Relaxed point defects in BaSr2Mg2Cu2As2P2 (P-3)

Each is one defect in a periodic cell, named by the atoms that it adds and removes. Nearby atoms may have rearranged, and its site needn't be the most stable one. Unless it was free, the lattice is the bulk crystal's, which may come from another functional.

Ba in place of one P atom (As18Ba10Cu18Mg18P17Sr18, charge +2, atomic moments summing to 0.3 μB), relaxed in r2SCAN:
99
Lattice="11.1059 6.412 0 0 12.824 0 0 0 16.2532" pbc="T T T"
Mg 1.214 2.166 0.904
Mg 4.968 4.294 0.902
Mg 1.242 6.398 0.92
Mg 8.632 6.388 0.887
Mg 4.915 8.574 0.913
Mg 1.265 10.707 0.907
Mg 8.667 10.718 0.911
Mg 4.935 12.795 0.931
Mg 8.61 14.978 0.905
As 2.513 4.288 1.746
As 6.152 6.457 1.736
As 9.846 8.534 1.728
As 2.446 12.872 1.747
As 6.147 14.936 1.742
As 9.914 17.088 1.725
As 2.449 8.53 1.765
As 6.221 10.682 1.758
As 9.874 12.875 1.756
Sr 3.682 2.207 3.682
Sr 11.019 6.415 3.659
Sr 7.432 8.507 3.712
Sr 7.482 12.829 3.739
Ba 0.016 4.277 3.795
Ba 7.423 4.301 3.754
Sr 3.713 6.419 3.797
Sr 0.008 8.556 3.772
Ba 3.689 10.645 3.754
Cu 6.426 10.279 5.944
Cu 1.85 12.793 5.852
P 1.3 2.157 5.99
Cu 2.526 4.256 5.964
P 4.952 4.269 5.984
P 1.237 6.428 5.98
P 8.631 6.433 5.954
Cu 6.202 6.452 5.969
Cu 2.434 8.524 5.969
P 4.965 8.521 5.996
Cu 9.846 8.512 5.965
P 1.21 10.609 5.995
P 8.684 10.625 5.979
Cu 9.938 12.883 5.954
P 8.727 15.002 5.967
Cu 6.367 15.237 5.971
Cu 9.904 17.11 5.962
Ba 4.639 12.766 6.631
Sr 0.002 4.284 8.121
Sr 7.435 4.312 8.141
Ba 3.704 6.399 8.153
Ba 11.04 6.414 8.213
Sr 7.44 8.502 8.21
Ba 7.624 12.824 8.199
Sr 11.093 14.948 8.171
Sr 3.59 2.464 8.386
Sr 3.55 10.326 8.399
Cu 4.918 12.792 10.09
P 6.134 10.682 10.199
P 2.508 12.794 10.179
P 6.188 14.989 10.204
Cu 1.168 2.187 10.311
P 2.396 4.325 10.34
Cu 5.048 4.314 10.335
Cu 1.21 6.392 10.333
P 6.201 6.389 10.309
Cu 8.618 6.382 10.335
Cu 4.966 8.504 10.348
P 9.887 8.589 10.299
Cu 1.206 10.688 10.334
Cu 8.695 10.666 10.292
P 9.914 12.796 10.296
Cu 8.618 15.034 10.296
P 9.837 17.103 10.306
P 2.452 8.507 10.371
Sr 11.105 6.424 12.437
Ba 7.408 8.573 12.443
Sr 3.71 10.699 12.432
Sr 7.387 12.826 12.402
Ba 3.71 14.941 12.411
Sr 7.413 4.279 12.459
Sr 3.696 6.405 12.458
Sr 11.102 10.701 12.465
Ba 11.086 14.961 12.457
As 1.197 2.15 14.448
As 4.963 4.302 14.444
As 8.655 6.379 14.446
As 1.265 10.728 14.446
As 1.251 6.38 14.475
As 4.892 8.567 14.454
As 8.661 10.736 14.457
As 4.95 12.78 14.455
As 8.582 14.966 14.454
Mg 2.497 4.263 15.281
Mg 6.166 6.446 15.273
Mg 2.445 8.548 15.286
Mg 9.848 8.549 15.273
Mg 6.194 10.677 15.292
Mg 2.473 12.86 15.285
Mg 9.875 12.863 15.289
Mg 6.134 14.943 15.286
Mg 9.897 17.083 15.273

Ba in place of one P atom (As18Ba10Cu18Mg18P17Sr18, charge +4, atomic moments summing to 0.3 μB), loosely relaxed in r2SCAN:
99
Lattice="11.1059 6.412 0 0 12.824 0 0 0 16.2532" pbc="T T T"
Mg 8.631 6.376 0.848
Mg 1.204 2.155 0.891
Mg 4.965 4.279 0.852
Mg 1.246 6.378 0.903
Mg 4.902 8.57 0.859
Mg 1.271 10.711 0.893
Mg 8.672 10.706 0.895
Mg 4.936 12.8 0.902
Mg 8.648 14.957 0.886
As 2.512 4.275 1.729
As 6.132 6.443 1.683
As 2.448 8.518 1.746
As 9.834 8.515 1.724
As 6.207 10.685 1.733
As 6.176 14.93 1.711
As 9.931 17.086 1.715
As 9.899 12.835 1.763
As 2.455 12.871 1.775
Sr 3.731 2.233 3.571
Sr 7.345 8.488 3.558
Sr 7.515 12.818 3.643
Ba 7.438 4.318 3.65
Sr 3.698 6.394 3.748
Sr 11.002 6.423 3.66
Sr 0.012 8.518 3.728
Ba 3.67 10.594 3.696
Ba 0.04 4.165 3.836
Cu 1.911 12.646 5.839
P 8.574 6.384 5.946
Cu 9.959 12.857 5.936
Cu 6.522 15.414 5.926
P 1.706 2.032 5.998
Cu 2.62 4.236 5.955
P 4.981 4.279 5.997
P 1.248 6.363 5.977
Cu 6.206 6.444 5.97
Cu 2.417 8.458 5.956
P 4.905 8.493 5.988
Cu 9.199 8.554 5.962
Cu 6.429 10.18 5.956
P 1.188 10.53 5.972
P 8.622 10.736 5.963
P 8.761 14.943 5.969
Cu 9.877 17.087 5.958
Ba 4.757 13.002 6.678
Sr 0.027 4.249 8.111
Sr 7.448 4.354 8.225
Ba 3.701 6.393 8.19
Ba 11.032 6.482 8.151
Sr 0.001 8.533 8.201
Sr 3.504 10.35 8.347
Ba 7.714 12.823 8.294
Sr 7.342 8.505 8.359
Sr 3.553 2.514 8.517
Cu 4.897 12.795 10.097
P 6.083 10.722 10.155
P 2.493 12.815 10.156
P 6.179 14.988 10.165
Cu 1.141 2.205 10.338
Cu 1.214 6.411 10.348
P 6.193 6.403 10.341
Cu 8.639 6.405 10.349
P 9.879 8.599 10.279
Cu 1.189 10.724 10.301
Cu 8.771 10.683 10.31
P 9.943 12.803 10.323
Cu 8.622 15.061 10.312
P 9.848 17.129 10.284
Cu 5.064 4.336 10.373
P 2.368 4.356 10.382
P 2.444 8.534 10.35
Cu 4.897 8.533 10.359
Sr 0 0.016 12.444
Ba 7.399 8.599 12.441
Sr 3.687 10.718 12.435
Sr 7.395 12.834 12.426
Ba 3.702 14.943 12.43
Sr 0.001 4.298 12.502
Sr 7.425 4.288 12.476
Sr 3.691 6.416 12.476
Ba 11.098 14.984 12.464
As 4.964 4.296 14.421
As 8.652 6.384 14.423
As 4.884 8.579 14.427
As 1.268 10.74 14.448
As 4.951 12.787 14.442
As 8.6 14.961 14.446
As 1.194 2.144 14.451
As 1.255 6.383 14.471
As 8.659 10.736 14.453
Mg 6.159 6.449 15.229
Mg 2.494 4.259 15.263
Mg 9.842 8.546 15.26
Mg 2.437 8.552 15.268
Mg 6.191 10.683 15.271
Mg 2.48 12.863 15.282
Mg 9.887 12.852 15.281
Mg 6.154 14.943 15.261
Mg 9.9 17.087 15.258

Ba in place of one P atom (As18Ba10Cu18Mg18P17Sr18, charge -2, atomic moments summing to 0.3 μB), relaxed in r2SCAN:
99
Lattice="11.1059 6.412 0 0 12.824 0 0 0 16.2532" pbc="T T T"
Mg 1.207 2.159 0.91
Mg 4.969 4.302 0.901
Mg 1.242 6.399 0.928
Mg 8.638 6.382 0.918
Mg 4.914 8.579 0.943
Mg 1.279 10.694 0.925
Mg 8.664 10.705 0.929
Mg 4.938 12.792 0.942
Mg 8.615 14.969 0.909
As 2.511 4.287 1.721
As 6.158 6.461 1.746
As 9.844 8.522 1.746
As 2.447 12.861 1.721
As 9.874 12.862 1.749
As 6.15 14.943 1.703
As 9.926 17.077 1.729
As 2.456 8.52 1.779
As 6.222 10.677 1.755
Sr 3.674 2.201 3.648
Ba 0.024 4.265 3.839
Sr 11.087 6.403 3.751
Sr 0.028 8.532 3.805
Sr 7.419 8.54 3.838
Sr 7.472 12.816 3.817
Ba 7.425 17.108 3.761
Sr 3.728 6.392 3.87
Ba 3.722 10.676 3.871
P 1.295 2.078 5.938
P 8.658 6.384 5.948
P 5.016 8.426 5.948
P 8.811 14.97 5.943
Cu 6.56 15.279 5.949
Cu 2.554 4.119 6.005
P 4.945 4.128 6.006
P 1.258 6.376 5.97
Cu 6.238 6.392 5.967
Cu 2.432 8.479 5.983
Cu 9.887 8.486 5.972
Cu 6.28 10.48 5.994
P 1.179 10.552 5.986
P 8.706 10.568 5.968
Cu 1.959 12.689 5.952
Cu 9.953 12.832 5.98
Cu 9.924 17.065 5.965
Ba 4.651 13.286 6.472
Ba 3.711 6.402 8.123
Sr 7.415 8.559 8.137
Sr 11.085 10.678 8.107
Ba 7.47 12.789 8.101
Sr 7.436 4.292 8.159
Sr 3.667 10.581 8.166
Sr 11.103 14.937 8.162
Ba 11.096 19.216 8.19
Sr 3.516 2.392 8.491
Cu 4.871 12.803 10.047
Cu 5.044 4.326 10.323
Cu 1.194 6.413 10.294
P 6.188 6.416 10.3
Cu 8.623 6.404 10.284
P 2.473 8.574 10.298
Cu 4.926 8.573 10.278
P 9.861 8.594 10.306
Cu 1.247 10.691 10.292
P 6.127 10.693 10.301
Cu 8.643 10.691 10.264
P 9.868 12.804 10.294
P 6.179 15 10.28
Cu 8.596 14.994 10.277
P 9.827 17.099 10.31
Cu 1.136 2.175 10.352
P 2.373 4.347 10.396
P 2.441 12.803 10.361
Sr 3.691 6.431 12.398
Sr 11.09 6.404 12.41
Ba 7.392 8.559 12.412
Sr 3.704 10.717 12.385
Sr 11.068 10.706 12.427
Sr 7.351 12.82 12.351
Ba 3.704 14.942 12.403
Ba 11.093 14.961 12.403
Sr 7.412 17.102 12.413
As 4.96 4.321 14.441
As 8.589 14.965 14.447
As 1.18 2.154 14.455
As 1.245 6.383 14.468
As 8.65 6.371 14.466
As 4.885 8.568 14.468
As 1.262 10.713 14.459
As 8.652 10.729 14.466
As 4.945 12.783 14.468
Mg 2.49 4.265 15.273
Mg 6.165 6.455 15.288
Mg 2.444 8.542 15.301
Mg 9.837 8.544 15.288
Mg 6.187 10.677 15.303
Mg 2.462 12.855 15.285
Mg 9.869 12.856 15.288
Mg 6.137 14.952 15.277
Mg 9.899 17.075 15.284

Ba in place of one As atom (As17Ba10Cu18Mg18P18Sr18, charge +1), loosely relaxed in r2SCAN:
99
Lattice="11.1059 6.412 0 0 12.824 0 0 0 16.2532" pbc="T T T"
Mg 0.082 4.104 0.1
Mg 1.545 10.818 0.871
Mg 4.703 12.622 0.873
Mg 5.005 4.248 0.972
Mg 8.651 6.33 0.971
Mg 1.314 6.548 1.014
Mg 4.94 8.497 0.957
Mg 8.46 10.715 1.015
Mg 8.605 14.994 0.956
Ba 1.592 1.481 1.52
As 9.735 8.582 1.745
As 9.882 12.806 1.732
As 2.505 4.375 1.769
As 6.189 6.395 1.799
As 2.498 8.594 1.792
As 6.099 10.656 1.803
As 6.035 14.806 1.77
As 10.089 17.132 1.773
Sr 3.734 6.435 3.888
Sr 0.042 8.534 3.864
Sr 7.365 8.538 3.868
Ba 3.68 10.69 3.904
Ba 11.094 10.691 3.897
Sr 7.362 12.78 3.888
Ba 7.438 17.056 3.864
Sr 3.838 2.218 4.075
Sr 10.971 19.142 4.121
Cu 2.499 12.875 5.847
P 1.269 2.117 5.926
P 4.96 4.244 6.028
Cu 2.486 4.266 6.012
P 1.235 6.411 5.994
Cu 6.19 6.419 6.011
P 8.594 6.411 6.033
Cu 2.448 8.512 6.014
P 4.972 8.529 6.009
Cu 9.798 8.542 6.016
Cu 6.19 10.634 6.013
P 8.619 10.627 5.986
Cu 9.892 12.82 5.993
Cu 6.207 14.922 6.034
P 8.689 14.901 5.988
Cu 9.92 16.94 6.034
P 1.211 10.588 6.051
P 4.956 12.828 6.052
Sr 0.021 4.241 8.119
Sr 3.704 10.684 8.112
Ba 0.046 12.792 8.135
Sr 7.434 17.072 8.134
Ba 3.734 6.388 8.151
Sr 0.033 8.492 8.18
Sr 7.408 8.515 8.169
Ba 7.438 12.776 8.158
Sr 3.721 14.905 8.16
Cu 1.243 2.131 10.281
P 2.466 4.241 10.274
Cu 5.01 4.239 10.28
Cu 1.258 6.334 10.284
Cu 8.651 6.342 10.284
P 6.219 6.351 10.299
P 2.511 8.527 10.294
Cu 4.947 8.543 10.283
P 9.918 8.539 10.287
Cu 1.294 10.64 10.287
P 6.179 10.642 10.273
Cu 8.707 10.635 10.281
P 9.93 12.738 10.283
P 2.515 12.761 10.284
Cu 4.953 12.751 10.287
P 6.223 14.956 10.27
Cu 8.646 14.965 10.274
P 9.873 17.056 10.274
Sr 0.041 4.207 12.388
Sr 3.749 6.359 12.39
Ba 0.01 8.466 12.396
Ba 7.437 8.503 12.413
Sr 3.746 10.615 12.359
Sr 0.024 12.77 12.361
Sr 7.466 12.789 12.354
Ba 3.74 14.93 12.379
Sr 7.44 17.052 12.392
As 5.055 12.69 14.339
As 1.301 10.621 14.353
As 1.21 2.116 14.51
As 5.065 4.243 14.464
As 8.66 6.25 14.458
As 4.924 8.482 14.477
As 8.592 14.987 14.493
As 1.228 6.243 14.576
As 8.781 10.649 14.578
Mg 2.578 12.718 15.018
Mg 2.696 4.192 15.281
Mg 6.206 6.385 15.323
Mg 9.804 8.318 15.275
Mg 2.479 8.493 15.295
Mg 6.202 10.598 15.299
Mg 9.812 12.931 15.291
Mg 6.136 14.837 15.317
Mg 10 17.042 15.32

Ba in place of one As atom (As17Ba10Cu18Mg18P18Sr18, charge +3), loosely relaxed in r2SCAN:
99
Lattice="11.1059 6.412 0 0 12.824 0 0 0 16.2532" pbc="T T T"
Mg 0.072 4.139 0.071
Mg 4.947 8.487 0.95
Mg 1.493 10.724 0.866
Mg 4.828 12.62 0.86
Mg 5 4.253 0.959
Mg 8.65 6.335 0.959
Mg 1.306 6.551 1.017
Mg 8.471 10.718 1.021
Mg 8.611 14.995 0.957
Ba 1.6 1.459 1.397
As 2.477 4.348 1.749
As 9.78 8.585 1.741
As 9.884 12.808 1.736
As 6.192 6.39 1.804
As 2.515 8.57 1.815
As 6.121 10.633 1.822
As 6.042 14.819 1.788
As 10.082 17.138 1.787
Sr 3.731 6.43 3.889
Sr 0.045 8.527 3.862
Sr 7.363 8.534 3.858
Ba 3.702 10.682 3.91
Ba 11.091 10.695 3.908
Sr 7.388 12.779 3.889
Ba 7.444 17.058 3.864
Sr 3.892 2.267 4.121
Sr 10.896 6.302 4.168
P 1.287 2.088 5.889
Cu 2.483 4.27 6.015
P 4.963 4.254 6.03
P 1.231 6.412 5.995
Cu 6.181 6.425 6.008
P 8.573 6.423 6.036
Cu 2.446 8.519 6.008
P 4.96 8.535 5.987
Cu 9.756 8.546 6.016
P 1.223 10.618 6.01
Cu 6.192 10.628 6.006
P 8.613 10.633 5.99
P 4.935 12.832 5.997
Cu 9.894 12.824 6.002
Cu 2.496 12.853 5.954
Cu 6.228 14.931 6.045
P 8.69 14.905 5.994
Cu 9.924 16.922 6.049
Sr 0.012 4.241 8.125
Sr 3.716 10.658 8.141
Sr 7.432 17.077 8.146
Ba 3.724 6.392 8.156
Sr 0.032 8.492 8.187
Sr 7.398 8.524 8.181
Ba 0.015 12.796 8.158
Ba 7.428 12.779 8.156
Sr 3.735 14.932 8.186
Cu 1.241 2.133 10.281
P 2.459 4.242 10.27
Cu 5.009 4.245 10.279
Cu 1.25 6.333 10.284
Cu 8.64 6.347 10.284
P 6.212 6.356 10.293
P 2.507 8.533 10.291
Cu 4.948 8.534 10.284
P 9.914 8.546 10.282
Cu 1.294 10.642 10.286
Cu 8.704 10.642 10.281
P 6.173 10.65 10.276
P 9.921 12.744 10.279
P 2.51 12.764 10.286
Cu 4.949 12.752 10.285
P 6.218 14.958 10.269
Cu 8.643 14.963 10.272
P 9.871 17.058 10.269
Sr 3.756 10.596 12.349
Sr 0.007 12.766 12.347
Sr 0.036 4.215 12.379
Sr 3.746 6.358 12.383
Ba 0.006 8.47 12.392
Ba 7.438 8.507 12.408
Sr 7.464 12.794 12.353
Ba 3.744 14.934 12.375
Sr 7.437 17.053 12.386
As 8.662 6.256 14.45
As 1.292 10.611 14.386
As 5.066 12.696 14.384
As 5.062 4.246 14.456
As 4.927 8.479 14.471
As 8.59 14.991 14.49
As 1.218 2.121 14.55
As 1.218 6.248 14.576
As 8.786 10.652 14.581
Mg 2.601 12.67 14.974
Mg 2.701 4.222 15.268
Mg 6.209 6.385 15.314
Mg 9.792 8.325 15.266
Mg 2.495 8.47 15.294
Mg 6.218 10.571 15.299
Mg 9.805 12.942 15.291
Mg 6.149 14.867 15.313
Mg 9.976 17.045 15.317

Ba in place of one As atom (As17Ba10Cu18Mg18P18Sr18, charge +2, atomic moments summing to 0.3 μB), loosely relaxed in r2SCAN:
99
Lattice="11.1059 6.412 0 0 12.824 0 0 0 16.2532" pbc="T T T"
Mg 0.086 4.111 0.086
Mg 1.528 10.776 0.842
Mg 4.757 12.612 0.839
Mg 4.999 4.247 0.965
Mg 8.655 6.334 0.963
Mg 1.305 6.557 1.012
Mg 4.943 8.495 0.956
Mg 8.466 10.72 1.015
Mg 8.606 14.998 0.953
Ba 1.614 1.452 1.496
As 9.763 8.591 1.737
As 9.881 12.812 1.738
As 2.482 4.368 1.752
As 6.191 6.391 1.803
As 2.504 8.588 1.802
As 6.111 10.651 1.813
As 6.03 14.807 1.779
As 10.092 17.139 1.777
Sr 3.728 6.437 3.89
Sr 0.044 8.537 3.868
Sr 7.365 8.538 3.865
Ba 3.675 10.722 3.895
Ba 11.092 10.696 3.905
Sr 7.377 12.778 3.893
Ba 7.439 17.056 3.861
Sr 3.86 15.04 4.128
Sr 10.96 19.126 4.164
P 1.268 2.118 5.945
Cu 2.494 12.867 5.939
P 4.959 4.249 6.028
Cu 2.483 4.272 6.019
P 1.232 6.415 5.992
Cu 6.184 6.422 6.006
P 8.585 6.413 6.036
Cu 2.446 8.522 6.011
P 4.962 8.536 5.993
Cu 9.791 8.541 6.018
P 1.211 10.597 6.048
Cu 6.186 10.63 6.011
P 8.614 10.627 5.988
P 4.953 12.827 6.047
Cu 9.893 12.826 5.999
Cu 6.22 14.927 6.046
P 8.688 14.906 5.99
Cu 9.901 16.953 6.051
Sr 0.015 4.241 8.123
Ba 3.727 6.392 8.149
Sr 3.71 10.669 8.126
Sr 7.428 17.075 8.14
Sr 0.031 8.495 8.181
Sr 7.403 8.519 8.169
Ba 0.029 12.793 8.152
Ba 7.436 12.776 8.156
Sr 3.727 14.919 8.175
Cu 1.242 2.132 10.28
P 2.463 4.242 10.272
Cu 5.007 4.241 10.278
Cu 1.255 6.333 10.282
Cu 8.646 6.345 10.283
P 6.215 6.353 10.291
P 2.51 8.528 10.289
Cu 4.947 8.539 10.28
P 9.915 8.541 10.285
Cu 1.294 10.639 10.285
P 6.176 10.644 10.268
Cu 8.705 10.636 10.278
P 9.927 12.736 10.276
P 2.513 12.761 10.283
Cu 4.952 12.75 10.283
P 6.22 14.957 10.268
Cu 8.643 14.964 10.269
P 9.87 17.057 10.267
Sr 7.467 12.788 12.347
Sr 0.041 4.206 12.384
Sr 3.747 6.36 12.381
Ba 0.004 8.466 12.386
Ba 7.434 8.506 12.408
Sr 3.752 10.605 12.353
Sr 0.02 12.765 12.352
Ba 3.737 14.927 12.377
Sr 7.44 17.05 12.386
As 1.297 10.611 14.342
As 5.064 12.689 14.338
As 1.219 2.117 14.542
As 5.063 4.241 14.458
As 8.664 6.254 14.45
As 4.927 8.478 14.475
As 8.592 14.985 14.489
As 1.222 6.247 14.572
As 8.786 10.65 14.576
Mg 2.593 12.684 15.024
Mg 2.697 4.208 15.272
Mg 6.209 6.384 15.317
Mg 9.804 8.321 15.27
Mg 2.485 8.484 15.286
Mg 6.213 10.586 15.292
Mg 9.81 12.934 15.292
Mg 6.142 14.845 15.308
Mg 9.995 17.041 15.311

Ba in place of one Cu atom (As18Ba10Cu17Mg18P18Sr18, charge +1), loosely relaxed in r2SCAN:
99
Lattice="11.1059 6.412 0 0 12.824 0 0 0 16.2532" pbc="T T T"
Mg 4.96 4.289 0.92
Mg 1.246 6.384 0.916
Mg 8.623 6.383 0.927
Mg 4.909 8.565 0.923
Mg 1.259 10.708 0.947
Mg 8.658 10.695 0.914
Mg 8.61 14.983 0.906
Mg 1.202 2.158 0.955
Mg 4.925 12.795 0.952
As 9.866 12.864 1.712
As 6.146 14.934 1.74
As 2.513 4.273 1.764
As 6.143 6.454 1.759
As 2.441 8.522 1.76
As 9.832 8.516 1.768
As 6.207 10.676 1.753
As 2.441 12.873 1.815
As 9.906 17.093 1.752
Sr 7.49 12.821 3.74
Sr 3.744 2.179 3.789
Sr 3.689 6.423 3.825
Sr 11.038 6.406 3.8
Sr 7.391 8.561 3.805
Ba 3.715 10.667 3.807
Ba 11.084 10.715 3.787
Sr 11.067 14.911 3.761
Ba 7.396 17.083 3.796
P 5.272 12.883 5.705
P 8.584 6.447 5.934
P 1.014 10.43 5.872
Cu 6.227 10.664 5.941
Cu 6.229 14.997 5.946
Cu 9.793 17.027 5.945
P 1.145 2.348 5.997
Cu 2.451 4.338 5.96
P 4.923 4.27 5.971
P 1.216 6.438 5.976
Cu 6.167 6.441 5.961
Cu 2.406 8.513 5.963
P 4.964 8.554 5.994
Cu 9.798 8.595 5.957
P 8.622 10.66 5.98
Cu 9.879 12.86 5.967
P 8.648 14.967 5.99
Ba 2.582 12.717 6.764
Ba 3.686 6.406 8.124
Sr 7.423 8.565 8.119
Sr 11.073 10.733 8.101
Ba 7.41 12.828 8.113
Sr 11.074 14.939 8.13
Sr 7.404 17.091 8.091
Ba 10.804 6.421 8.213
Sr 3.831 2.464 8.284
Sr 3.888 10.314 8.353
P 2.497 12.801 10.075
Cu 1.207 2.179 10.208
Cu 1.268 10.693 10.221
Cu 4.903 12.793 10.206
P 2.424 4.306 10.308
Cu 5.027 4.326 10.348
Cu 1.207 6.388 10.299
P 6.192 6.388 10.296
Cu 8.561 6.367 10.34
P 2.476 8.547 10.331
P 9.886 8.609 10.301
P 6.174 10.687 10.299
Cu 8.674 10.702 10.294
P 9.882 12.813 10.282
P 6.2 15.005 10.296
Cu 8.618 14.989 10.289
P 9.826 17.095 10.302
Cu 4.984 8.47 10.373
Sr 0 4.278 12.434
Sr 3.683 6.394 12.449
Sr 11.098 6.416 12.42
Sr 3.707 10.684 12.445
Sr 7.401 12.827 12.416
Ba 3.675 14.942 12.415
Ba 11.093 14.979 12.432
Ba 7.425 8.566 12.454
Sr 7.416 17.083 12.464
As 4.954 4.297 14.447
As 1.185 2.138 14.472
As 1.254 6.371 14.461
As 8.655 6.369 14.462
As 4.886 8.555 14.453
As 1.265 10.734 14.463
As 8.665 10.722 14.46
As 4.938 12.78 14.464
As 8.591 14.966 14.455
Mg 2.487 4.25 15.297
Mg 6.164 6.436 15.29
Mg 2.436 8.544 15.296
Mg 9.843 8.536 15.303
Mg 6.19 10.672 15.295
Mg 2.466 12.86 15.318
Mg 9.878 12.854 15.278
Mg 6.137 14.942 15.29
Mg 9.899 17.081 15.293

Sr in place of one P atom (As18Ba9Cu18Mg18P17Sr19, charge +1, atomic moments summing to 0.7 μB), relaxed in r2SCAN:
99
Lattice="11.1059 6.412 0 0 12.824 0 0 0 16.2532" pbc="T T T"
Mg 1.207 2.163 0.907
Mg 4.962 4.294 0.914
Mg 1.24 6.4 0.919
Mg 8.634 6.384 0.902
Mg 4.91 8.576 0.922
Mg 1.268 10.707 0.916
Mg 8.669 10.708 0.914
Mg 4.934 12.793 0.937
Mg 8.61 14.977 0.916
As 2.501 4.293 1.742
As 6.148 6.459 1.744
As 9.844 8.526 1.745
As 9.92 17.087 1.738
As 2.444 8.527 1.771
As 6.221 10.682 1.764
As 2.448 12.872 1.751
As 9.879 12.87 1.752
As 6.141 14.929 1.768
Sr 3.629 2.24 3.682
Sr 11.049 6.412 3.723
Sr 7.425 8.514 3.746
Sr 7.525 12.807 3.739
Ba 0.009 4.273 3.82
Ba 7.426 4.315 3.757
Sr 3.707 6.425 3.824
Sr 0.012 8.553 3.795
Ba 3.681 10.641 3.782
Cu 6.371 10.344 5.916
Cu 2.007 12.785 5.864
P 1.268 2.136 5.997
Cu 2.513 4.231 5.975
P 4.938 4.249 5.973
P 1.225 6.424 5.982
P 8.626 6.424 5.964
Cu 6.206 6.454 5.979
Cu 2.416 8.522 5.98
P 4.965 8.505 6.007
Cu 9.833 8.515 5.975
P 1.186 10.618 6.008
P 8.668 10.618 5.987
Cu 9.918 12.868 5.97
P 8.708 14.986 5.962
Cu 6.392 15.275 5.97
Cu 9.893 17.092 5.973
Sr 4.807 12.87 6.403
Ba 3.697 6.394 8.147
Sr 11.101 10.687 8.12
Sr 7.432 4.316 8.165
Ba 11.064 6.41 8.185
Sr 7.424 8.523 8.193
Ba 7.587 12.808 8.217
Sr 11.094 14.943 8.167
Sr 3.583 10.445 8.315
Sr 3.582 2.374 8.369
Cu 4.902 12.788 10.026
P 2.476 12.795 10.248
P 6.19 14.995 10.228
Cu 1.166 2.179 10.31
P 2.404 4.314 10.334
Cu 5.036 4.308 10.323
Cu 1.217 6.392 10.315
P 6.193 6.394 10.305
Cu 8.624 6.395 10.319
P 2.465 8.536 10.331
Cu 4.944 8.535 10.32
P 9.884 8.585 10.297
Cu 1.221 10.687 10.315
P 6.139 10.678 10.254
Cu 8.69 10.664 10.295
P 9.911 12.795 10.305
Cu 8.617 15.027 10.297
P 9.836 17.103 10.301
Sr 7.411 4.279 12.447
Sr 3.698 6.41 12.436
Sr 11.104 6.42 12.427
Ba 7.403 8.559 12.434
Sr 3.714 10.711 12.41
Sr 11.101 10.696 12.45
Sr 7.371 12.82 12.385
Ba 3.714 14.936 12.401
Ba 11.093 14.963 12.439
As 1.194 2.149 14.454
As 4.962 4.302 14.455
As 1.251 6.38 14.47
As 8.653 6.373 14.458
As 4.889 8.566 14.46
As 1.266 10.724 14.454
As 8.661 10.73 14.46
As 4.95 12.781 14.467
As 8.583 14.965 14.461
Mg 2.493 4.262 15.28
Mg 6.164 6.447 15.281
Mg 2.444 8.547 15.29
Mg 9.845 8.543 15.28
Mg 6.193 10.675 15.297
Mg 2.471 12.858 15.29
Mg 9.873 12.859 15.285
Mg 6.135 14.942 15.295
Mg 9.899 17.08 15.282

Sr in place of one P atom (As18Ba9Cu18Mg18P17Sr19, charge +3), loosely relaxed in r2SCAN:
99
Lattice="11.1059 6.412 0 0 12.824 0 0 0 16.2532" pbc="T T T"
Mg 1.213 2.161 0.902
Mg 4.969 4.293 0.895
Mg 1.236 6.381 0.886
Mg 8.632 6.389 0.876
Mg 4.914 8.568 0.891
Mg 1.252 10.712 0.894
Mg 8.671 10.71 0.896
Mg 4.937 12.801 0.939
Mg 8.612 14.991 0.897
As 2.511 4.291 1.735
As 6.145 6.459 1.729
As 2.432 8.51 1.733
As 9.849 8.529 1.727
As 9.882 12.877 1.73
As 9.915 17.097 1.732
As 6.219 10.685 1.774
As 2.453 12.869 1.783
As 6.147 14.937 1.763
Sr 3.662 2.244 3.678
Ba 7.424 4.302 3.737
Sr 11.038 6.421 3.698
Sr 7.432 8.5 3.673
Ba 3.658 10.582 3.687
Sr 7.54 12.845 3.666
Ba 0.017 4.274 3.779
Sr 3.701 6.409 3.784
Sr 11.096 14.963 3.76
Cu 1.993 12.808 5.927
Cu 9.92 12.885 5.946
P 1.265 2.152 5.976
Cu 2.502 4.259 5.957
P 4.934 4.259 5.97
P 1.221 6.434 5.975
P 8.62 6.438 5.957
Cu 6.213 6.479 5.966
Cu 2.41 8.529 5.963
P 4.933 8.53 5.987
Cu 9.807 8.528 5.963
Cu 6.452 10.214 5.953
P 1.205 10.629 5.978
P 8.671 10.667 5.964
P 8.693 14.984 5.968
Cu 6.348 15.235 5.951
Cu 9.887 17.11 5.964
Sr 4.874 12.67 6.457
Sr 0.012 4.28 8.122
Sr 7.42 4.32 8.156
Ba 3.696 6.397 8.158
Ba 11.044 6.419 8.204
Sr 11.094 14.956 8.182
Sr 3.568 2.387 8.329
Sr 7.435 8.498 8.254
Ba 7.678 12.832 8.263
Sr 3.508 10.38 8.365
Cu 4.915 12.795 10.073
P 6.114 10.702 10.153
P 2.507 12.798 10.192
P 6.175 14.987 10.191
Cu 1.172 2.188 10.312
P 2.404 4.313 10.315
Cu 5.011 4.304 10.308
Cu 1.222 6.392 10.339
P 6.186 6.39 10.305
Cu 8.615 6.381 10.339
Cu 4.936 8.523 10.327
P 9.891 8.586 10.3
Cu 1.196 10.701 10.333
Cu 8.73 10.664 10.305
P 9.935 12.795 10.323
Cu 8.61 15.057 10.312
P 9.835 17.109 10.298
P 2.451 8.519 10.356
Sr 11.104 6.424 12.443
Ba 7.39 8.588 12.433
Sr 3.705 10.702 12.435
Sr 7.387 12.831 12.414
Ba 3.713 14.949 12.415
Sr 0.006 4.281 12.471
Sr 7.399 4.282 12.458
Sr 3.702 6.404 12.451
Ba 11.086 14.981 12.457
As 4.964 4.301 14.446
As 8.649 6.385 14.436
As 4.891 8.57 14.449
As 1.199 2.141 14.455
As 1.253 6.375 14.458
As 1.263 10.738 14.451
As 8.657 10.734 14.452
As 4.951 12.783 14.465
As 8.578 14.972 14.453
Mg 2.498 4.257 15.269
Mg 6.165 6.446 15.264
Mg 2.439 8.548 15.263
Mg 9.847 8.548 15.268
Mg 6.192 10.68 15.288
Mg 2.481 12.86 15.29
Mg 9.872 12.865 15.27
Mg 6.134 14.944 15.289
Mg 9.89 17.09 15.268
